Relaxed structures: I4/mmm In(101) on R-3c Ga2O3(0001)

7 cells of In(101) on 3 of Ga2O3(0001), with [3-1-3] along [10-10]; the film is strained by −1.3% and −1.9% in the plane and +2.8% along its normal. The learned potential PET-MAD placed the film on the substrate, for up to three pairs of terminations. DFT then relaxed up to 6 Å on each side of the interface, with the rest of the substrate held and the rest of the film rigid, and the same atoms of each slab alone.

The interface (Ga48In35O72), relaxed in r2SCAN+rVV10:
155
Lattice="0 8.6351 0 -7.4782 -4.3175 0 0 0 43.2" pbc="T T F"
Ga -2.493 -1.439 6.708
Ga -4.986 2.878 6.708
Ga 0 2.878 6.708
O -5.712 -1.377 6.842
O -3.431 0.06 6.843
O -5.817 1.317 6.843
O -0.831 1.317 6.843
O -3.219 2.94 6.842
O -5.924 4.377 6.843
O -0.939 4.377 6.843
O -3.324 5.635 6.843
O -0.726 7.258 6.842
Ga -4.987 -2.879 7.732
Ga -2.494 1.438 7.732
Ga -0.001 5.756 7.732
Ga -4.986 0 8.085
Ga -0.001 0 8.085
Ga -2.493 4.318 8.085
O -6.526 -2.884 9.083
O -4.22 -1.541 9.081
O -6.703 0.106 9.081
O -1.718 0.107 9.081
O -4.033 1.434 9.083
O -6.713 2.776 9.081
O -1.727 2.776 9.081
O -4.21 4.424 9.081
O -1.54 5.751 9.083
Ga -2.494 -1.439 9.938
Ga -4.986 2.879 9.938
Ga -0.001 2.879 9.938
Ga -4.986 -2.878 10.501
Ga -2.493 1.44 10.501
Ga 0 5.757 10.501
O -5.966 -1.439 11.332
O -3.249 -0.129 11.332
O -5.742 1.568 11.332
O -0.756 1.568 11.332
O -3.473 2.878 11.332
O -5.742 4.188 11.332
O -0.756 4.188 11.332
O -3.249 5.886 11.332
O -0.98 7.196 11.332
Ga -4.986 0 12.156
Ga 0 0 12.156
Ga -2.493 4.318 12.156
Ga -2.493 -1.439 12.745
Ga -4.986 2.878 12.745
Ga 0 2.878 12.745
O -6.722 -3.008 13.569
O -4.229 -1.31 13.569
O -6.498 0 13.569
O -1.513 0 13.569
O -4.229 1.31 13.569
O -6.722 3.008 13.569
O -1.736 3.008 13.569
O -4.005 4.318 13.569
O -1.736 5.628 13.569
Ga -4.986 -2.878 14.393
Ga -2.493 1.439 14.393
Ga 0 5.757 14.393
Ga -4.986 0 14.982
Ga 0 0 14.982
Ga -2.493 4.318 14.982
O -5.742 -1.568 15.806
O -3.249 0.129 15.806
O -5.966 1.439 15.806
O -0.98 1.439 15.806
O -3.249 2.749 15.806
O -5.742 4.447 15.806
O -0.756 4.447 15.806
O -3.473 5.757 15.806
O -0.756 7.067 15.806
Ga -2.493 -1.439 16.63
Ga -4.986 2.878 16.63
Ga 0 2.878 16.63
Ga -4.986 -2.878 17.218
Ga -2.493 1.439 17.218
Ga 0 5.757 17.218
O -6.725 -2.749 18.034
O -4.005 -1.435 18.037
O -6.721 -0.132 18.036
O -1.738 -0.131 18.036
O -4.232 1.566 18.036
O -6.497 2.88 18.035
O -1.511 2.879 18.039
O -4.225 4.186 18.036
O -1.74 5.885 18.036
Ga -0.001 0 18.844
Ga -4.987 -0.001 18.851
Ga -2.492 4.317 18.851
Ga -7.476 -1.44 19.453
Ga -2.498 -1.439 19.453
Ga -4.983 2.874 19.451
O -5.739 -1.325 20.274
O -3.464 0.009 20.277
O -5.751 1.314 20.278
O -0.772 1.319 20.27
O -3.249 2.989 20.279
O -5.95 4.319 20.263
O -0.968 4.324 20.278
O -3.261 5.633 20.281
O -0.761 7.307 20.267
Ga -2.493 1.437 21.18
Ga -4.988 5.752 21.172
Ga -0.001 5.756 21.168
Ga -4.983 -0.003 21.639
Ga -2.49 4.315 21.638
Ga -0.002 8.631 21.624
O -6.505 -2.937 22.493
O -4.238 -1.532 22.509
O -6.681 0.111 22.511
O -1.687 0.142 22.505
O -4.044 1.409 22.521
O -6.764 2.777 22.495
O -1.759 2.789 22.519
O -4.174 4.449 22.528
O -1.534 5.711 22.524
Ga -7.469 -1.481 23.124
Ga -2.475 -1.426 23.131
Ga -5.018 2.89 23.119
In -7.473 1.32 24.401
In -2.542 1.496 24.432
In -4.869 5.769 24.428
In -7.39 -1.711 25.788
In -2.275 -1.253 25.811
In -5.191 2.88 25.797
In -2.476 4.318 26.26
In -4.997 -0.029 27.006
In -6.085 -3.256 28.179
In -7.08 2.418 28.277
In -1.683 0.507 28.352
In -3.782 2.657 28.424
In -0.429 3.811 28.522
In -3.197 6.364 28.502
In -7.4 -4.002 31.082
In -6.331 -0.918 31.082
In -3.126 -0.301 31.082
In -5.263 2.166 31.082
In -2.058 2.783 31.082
In -4.195 5.25 31.082
In -0.99 5.867 31.082
In -4.539 -1.56 33.804
In -6.676 0.907 33.804
In -3.471 1.524 33.804
In -0.266 2.14 33.804
In -5.607 3.991 33.804
In -2.402 4.608 33.804
In -1.334 7.692 33.804
In -5.963 -2.811 36.558
In -4.894 0.273 36.558
In -1.689 0.89 36.558
In -7.031 2.74 36.558
In -3.826 3.357 36.558
In -0.621 3.974 36.558
In -2.758 6.441 36.558

The strained slab of I4/mmm In(101) alone (In35), relaxed in r2SCAN+rVV10:
35
Lattice="0 8.6351 0 -7.4782 -4.3175 0 0 0 24" pbc="T T F"
In -4.766 -2.035 6.656
In -6.901 0.434 6.653
In -3.697 1.048 6.655
In -0.492 1.667 6.655
In -5.834 3.517 6.654
In -2.629 4.133 6.654
In -1.561 7.218 6.655
In -6.089 -3.182 9.337
In -5.02 -0.098 9.336
In -1.816 0.519 9.337
In -7.157 2.369 9.336
In -3.952 2.986 9.336
In -0.746 3.603 9.336
In -2.883 6.07 9.337
In -6.417 -1.247 11.986
In -3.212 -0.63 11.986
In -5.348 1.837 11.986
In -2.143 2.454 11.986
In -4.28 4.921 11.986
In -1.075 5.537 11.986
In -0.007 8.621 11.986
In -4.624 -1.89 14.708
In -6.761 0.578 14.708
In -3.556 1.194 14.708
In -0.351 1.811 14.708
In -5.692 3.662 14.708
In -2.487 4.278 14.708
In -1.419 7.362 14.708
In -6.048 -3.14 17.462
In -4.979 -0.056 17.462
In -1.775 0.56 17.462
In -7.116 2.411 17.462
In -3.911 3.028 17.462
In -0.706 3.644 17.462
In -2.843 6.112 17.462
